Relaxed structures: Fm-3m NaCl(100) on P-42m AgIn5Se8(001)

9 cells of NaCl(100) on 4 of AgIn5Se8(001), with [01-1] along [010]; the film is strained by −1.3% and −1.3% in the plane and +0.8% along its normal. The learned potential PET-MAD placed the film on the substrate, for up to three pairs of terminations. DFT then relaxed up to 6 Å on each side of the interface, with the rest of the substrate held and the rest of the film rigid, and the same atoms of each slab alone.

The interface (8 Ag, 63 Cl, 40 In, 63 Na and 64 Se atoms), relaxed in r2SCAN+rVV10:
238
Lattice="0 11.6184 0 -11.6184 0 0 0 0 56" pbc="T T F"
Ag -0.003 0.003 7.47
Ag -0.003 5.813 7.47
Se -7.252 1.457 7.608
Se -4.375 4.37 7.603
Se -7.252 7.266 7.608
Se -4.375 10.179 7.603
Se -1.731 1.735 7.667
Se -9.887 4.085 7.666
Se -1.731 7.544 7.667
Se -9.887 9.894 7.666
In -5.807 2.91 9.109
In -5.807 8.72 9.109
In -8.605 0.021 9.165
In -11.617 2.909 9.212
In -8.605 5.831 9.165
In -3.013 5.795 9.162
In -11.617 8.718 9.212
In -3.013 11.604 9.162
Se -10.284 1.287 10.841
Se -1.339 4.527 10.84
Se -10.284 7.096 10.841
Se -1.339 10.336 10.84
Se -4.516 1.35 10.862
Se -7.105 4.465 10.864
Se -4.516 7.16 10.862
Se -7.105 10.274 10.864
In -8.714 2.905 12.174
In -2.905 2.905 12.174
In -8.714 8.714 12.174
In -2.905 8.714 12.174
Se -7.115 1.306 13.481
Se -1.306 1.306 13.481
Se -10.313 4.504 13.481
Se -4.504 4.504 13.481
Se -7.115 7.115 13.481
Se -1.306 7.115 13.481
Se -10.313 10.313 13.481
Se -4.504 10.313 13.481
In -8.714 0 15.162
In -2.905 0 15.162
In -5.809 2.905 15.162
In 0 2.905 15.162
In -8.714 5.809 15.162
In -2.905 5.809 15.162
In -5.809 8.714 15.162
In 0 8.714 15.162
Se -10.017 1.601 16.677
Se -4.208 1.601 16.677
Se -7.41 4.208 16.677
Se -1.601 4.208 16.677
Se -10.017 7.41 16.677
Se -4.208 7.41 16.677
Se -7.41 10.017 16.677
Se -1.601 10.017 16.677
Ag -5.809 0 18.041
Ag 0 0 18.041
Ag -5.809 5.809 18.041
Ag 0 5.809 18.041
Se -7.41 1.601 19.404
Se -1.601 1.601 19.404
Se -10.017 4.208 19.404
Se -4.208 4.208 19.404
Se -7.41 7.41 19.404
Se -1.601 7.41 19.404
Se -10.017 10.017 19.404
Se -4.208 10.017 19.404
In -8.714 0 20.919
In -2.905 0 20.919
In -5.809 2.905 20.919
In 0 2.905 20.919
In -8.714 5.809 20.919
In -2.905 5.809 20.919
In -5.809 8.714 20.919
In 0 8.714 20.919
Se -10.313 1.306 22.6
Se -4.504 1.306 22.6
Se -7.115 4.504 22.6
Se -1.306 4.504 22.6
Se -10.313 7.115 22.6
Se -4.504 7.115 22.6
Se -7.115 10.313 22.6
Se -1.306 10.313 22.6
In -8.714 2.905 23.907
In -2.905 2.905 23.907
In -8.714 8.714 23.907
In -2.905 8.714 23.907
Se -7.138 1.266 25.215
Se -1.294 1.315 25.163
Se -10.326 4.492 25.162
Se -4.484 4.541 25.213
Se -1.296 7.156 25.223
Se -10.323 10.268 25.226
Se -7.139 7.119 25.294
Se -4.478 10.306 25.299
In -5.81 2.903 26.819
In -8.807 0.028 26.904
In -0.001 2.904 26.875
In -8.837 5.811 26.905
In -2.812 5.776 26.899
In -2.779 11.613 26.91
In -5.809 8.71 26.96
In 0 8.709 26.98
Se -4.053 1.772 28.342
Se -7.566 4.037 28.341
Se -10.234 1.446 28.418
Se -1.387 4.361 28.417
Se -10.145 7.279 28.481
Se -4.099 7.446 28.452
Se -7.518 9.973 28.453
Se -1.47 10.142 28.482
Ag -5.847 0.134 28.945
Ag -5.764 5.663 28.951
Cl -5.824 0.903 31.614
Cl -1.938 0.932 31.625
Cl -9.659 4.802 31.624
Cl -5.769 4.832 31.605
Na -11.597 6.718 31.638
Cl -5.799 8.675 31.638
Na -11.617 10.634 31.63
Na -11.606 2.866 31.705
Na -7.785 2.871 31.677
Na -3.81 2.864 31.674
Cl -9.7 8.699 31.746
Cl -1.895 8.653 31.739
Cl -9.646 0.911 31.785
Cl -1.946 4.819 31.791
Na -7.799 6.786 31.762
Na -3.814 6.784 31.776
Na -7.779 10.567 31.775
Na -3.797 10.565 31.759
Na -9.674 0.926 34.514
Na -5.804 0.925 34.504
Na -1.919 0.933 34.459
Cl -11.607 2.865 34.502
Cl -7.716 2.876 34.47
Cl -3.881 2.857 34.47
Na -9.678 4.798 34.461
Na -5.791 4.807 34.502
Na -1.922 4.805 34.518
Cl -11.596 6.727 34.503
Cl -7.729 6.734 34.498
Cl -3.875 6.745 34.523
Na -9.695 8.683 34.501
Na -5.798 8.675 34.486
Na -1.901 8.669 34.499
Cl -7.721 10.606 34.524
Cl -3.867 10.615 34.496
Cl 0 10.624 34.502
Cl -9.671 0.93 37.298
Cl -5.798 0.93 37.298
Cl -1.925 0.93 37.298
Na -11.607 2.866 37.298
Na -7.734 2.866 37.298
Na -3.862 2.866 37.298
Cl -9.671 4.803 37.298
Cl -5.798 4.803 37.298
Cl -1.925 4.803 37.298
Na -11.607 6.739 37.298
Na -7.734 6.739 37.298
Na -3.862 6.739 37.298
Cl -9.671 8.675 37.298
Cl -5.798 8.675 37.298
Cl -1.925 8.675 37.298
Na -11.607 10.612 37.298
Na -7.734 10.612 37.298
Na -3.862 10.612 37.298
Na -9.671 0.93 40.095
Na -5.798 0.93 40.095
Na -1.925 0.93 40.095
Cl -11.607 2.866 40.095
Cl -7.734 2.866 40.095
Cl -3.862 2.866 40.095
Na -9.671 4.803 40.095
Na -5.798 4.803 40.095
Na -1.925 4.803 40.095
Cl -11.607 6.739 40.095
Cl -7.734 6.739 40.095
Cl -3.862 6.739 40.095
Na -9.671 8.675 40.095
Na -5.798 8.675 40.095
Na -1.925 8.675 40.095
Cl -11.607 10.612 40.095
Cl -7.734 10.612 40.095
Cl -3.862 10.612 40.095
Cl -9.671 0.93 42.892
Cl -5.798 0.93 42.892
Cl -1.925 0.93 42.892
Na -11.607 2.866 42.892
Na -7.734 2.866 42.892
Na -3.862 2.866 42.892
Cl -9.671 4.803 42.892
Cl -5.798 4.803 42.892
Cl -1.925 4.803 42.892
Na -11.607 6.739 42.892
Na -7.734 6.739 42.892
Na -3.862 6.739 42.892
Cl -9.671 8.675 42.892
Cl -5.798 8.675 42.892
Cl -1.925 8.675 42.892
Na -11.607 10.612 42.892
Na -7.734 10.612 42.892
Na -3.862 10.612 42.892
Na -9.661 0.934 45.705
Na -5.788 0.934 45.705
Na -1.915 0.934 45.705
Cl -11.603 2.866 45.674
Cl -7.73 2.866 45.674
Cl -3.858 2.866 45.674
Na -9.661 4.807 45.705
Na -5.788 4.807 45.705
Na -1.915 4.807 45.705
Cl -11.603 6.739 45.674
Cl -7.73 6.739 45.674
Cl -3.858 6.739 45.674
Na -9.661 8.68 45.705
Na -5.788 8.68 45.705
Na -1.915 8.68 45.705
Cl -11.603 10.612 45.674
Cl -7.73 10.612 45.674
Cl -3.858 10.612 45.674
Na -11.604 2.865 48.428
Na -7.731 2.865 48.428
Na -3.858 2.865 48.428
Na -11.604 6.738 48.428
Na -7.731 6.738 48.428
Na -3.858 6.738 48.428
Na -11.604 10.611 48.428
Na -7.731 10.611 48.428
Na -3.858 10.611 48.428
Cl -9.668 0.928 48.538
Cl -5.795 0.928 48.538
Cl -1.922 0.928 48.538
Cl -9.668 4.801 48.538
Cl -5.795 4.801 48.538
Cl -1.922 4.801 48.538
Cl -9.668 8.673 48.538
Cl -5.795 8.673 48.538
Cl -1.922 8.673 48.538

The strained slab of Fm-3m NaCl(100) alone (63 Cl and 63 Na atoms), relaxed in r2SCAN+rVV10:
126
Lattice="0 11.6184 0 -11.6184 0 0 0 0 30.24" pbc="T T F"
Cl -9.668 0.93 6.681
Cl -5.795 0.931 6.681
Cl -1.922 0.929 6.683
Cl -9.665 4.803 6.681
Cl -5.794 4.804 6.683
Cl -1.92 4.803 6.68
Cl -9.668 8.677 6.684
Cl -5.794 8.676 6.681
Cl -1.922 8.675 6.681
Na -11.605 2.865 6.795
Na -7.728 2.867 6.795
Na -3.858 2.866 6.792
Na -11.604 6.742 6.792
Na -7.731 6.741 6.794
Na -3.857 6.74 6.793
Na -11.606 10.611 6.796
Na -7.731 10.61 6.794
Na -3.857 10.613 6.791
Na -9.67 0.929 9.498
Na -5.797 0.929 9.499
Na -1.924 0.93 9.505
Cl -11.606 2.866 9.538
Cl -7.734 2.866 9.54
Cl -3.861 2.866 9.537
Na -9.67 4.803 9.499
Na -5.798 4.803 9.506
Na -1.923 4.803 9.497
Cl -11.605 6.739 9.537
Cl -7.733 6.74 9.538
Cl -3.859 6.739 9.539
Na -9.67 8.676 9.508
Na -5.798 8.675 9.498
Na -1.923 8.675 9.499
Cl -11.606 10.612 9.54
Cl -7.733 10.613 9.537
Cl -3.861 10.611 9.538
Cl -9.671 0.93 12.32
Cl -5.798 0.93 12.32
Cl -1.925 0.93 12.32
Na -11.607 2.866 12.32
Na -7.735 2.866 12.32
Na -3.862 2.866 12.32
Cl -9.671 4.803 12.32
Cl -5.798 4.803 12.32
Cl -1.925 4.803 12.32
Na -11.607 6.739 12.32
Na -7.735 6.739 12.32
Na -3.862 6.739 12.32
Cl -9.671 8.676 12.32
Cl -5.798 8.676 12.32
Cl -1.925 8.676 12.32
Na -11.607 10.612 12.32
Na -7.735 10.612 12.32
Na -3.862 10.612 12.32
Na -9.671 0.93 15.116
Na -5.798 0.93 15.116
Na -1.925 0.93 15.116
Cl -11.607 2.866 15.116
Cl -7.735 2.866 15.116
Cl -3.862 2.866 15.116
Na -9.671 4.803 15.116
Na -5.798 4.803 15.116
Na -1.925 4.803 15.116
Cl -11.607 6.739 15.116
Cl -7.735 6.739 15.116
Cl -3.862 6.739 15.116
Na -9.671 8.676 15.116
Na -5.798 8.676 15.116
Na -1.925 8.676 15.116
Cl -11.607 10.612 15.116
Cl -7.735 10.612 15.116
Cl -3.862 10.612 15.116
Cl -9.671 0.93 17.913
Cl -5.798 0.93 17.913
Cl -1.925 0.93 17.913
Na -11.607 2.866 17.913
Na -7.735 2.866 17.913
Na -3.862 2.866 17.913
Cl -9.671 4.803 17.913
Cl -5.798 4.803 17.913
Cl -1.925 4.803 17.913
Na -11.607 6.739 17.913
Na -7.735 6.739 17.913
Na -3.862 6.739 17.913
Cl -9.671 8.676 17.913
Cl -5.798 8.676 17.913
Cl -1.925 8.676 17.913
Na -11.607 10.612 17.913
Na -7.735 10.612 17.913
Na -3.862 10.612 17.913
Na -9.661 0.935 20.727
Na -5.788 0.935 20.727
Na -1.915 0.935 20.727
Cl -11.604 2.866 20.696
Cl -7.731 2.866 20.696
Cl -3.858 2.866 20.696
Na -9.661 4.807 20.727
Na -5.788 4.807 20.727
Na -1.915 4.807 20.727
Cl -11.604 6.739 20.696
Cl -7.731 6.739 20.696
Cl -3.858 6.739 20.696
Na -9.661 8.68 20.727
Na -5.788 8.68 20.727
Na -1.915 8.68 20.727
Cl -11.604 10.612 20.696
Cl -7.731 10.612 20.696
Cl -3.858 10.612 20.696
Na -11.604 2.866 23.449
Na -7.731 2.866 23.449
Na -3.858 2.866 23.449
Na -11.604 6.738 23.449
Na -7.731 6.738 23.449
Na -3.858 6.738 23.449
Na -11.604 10.611 23.449
Na -7.731 10.611 23.449
Na -3.858 10.611 23.449
Cl -9.668 0.928 23.56
Cl -5.795 0.928 23.56
Cl -1.922 0.928 23.56
Cl -9.668 4.801 23.56
Cl -5.795 4.801 23.56
Cl -1.922 4.801 23.56
Cl -9.668 8.674 23.56
Cl -5.795 8.674 23.56
Cl -1.922 8.674 23.56
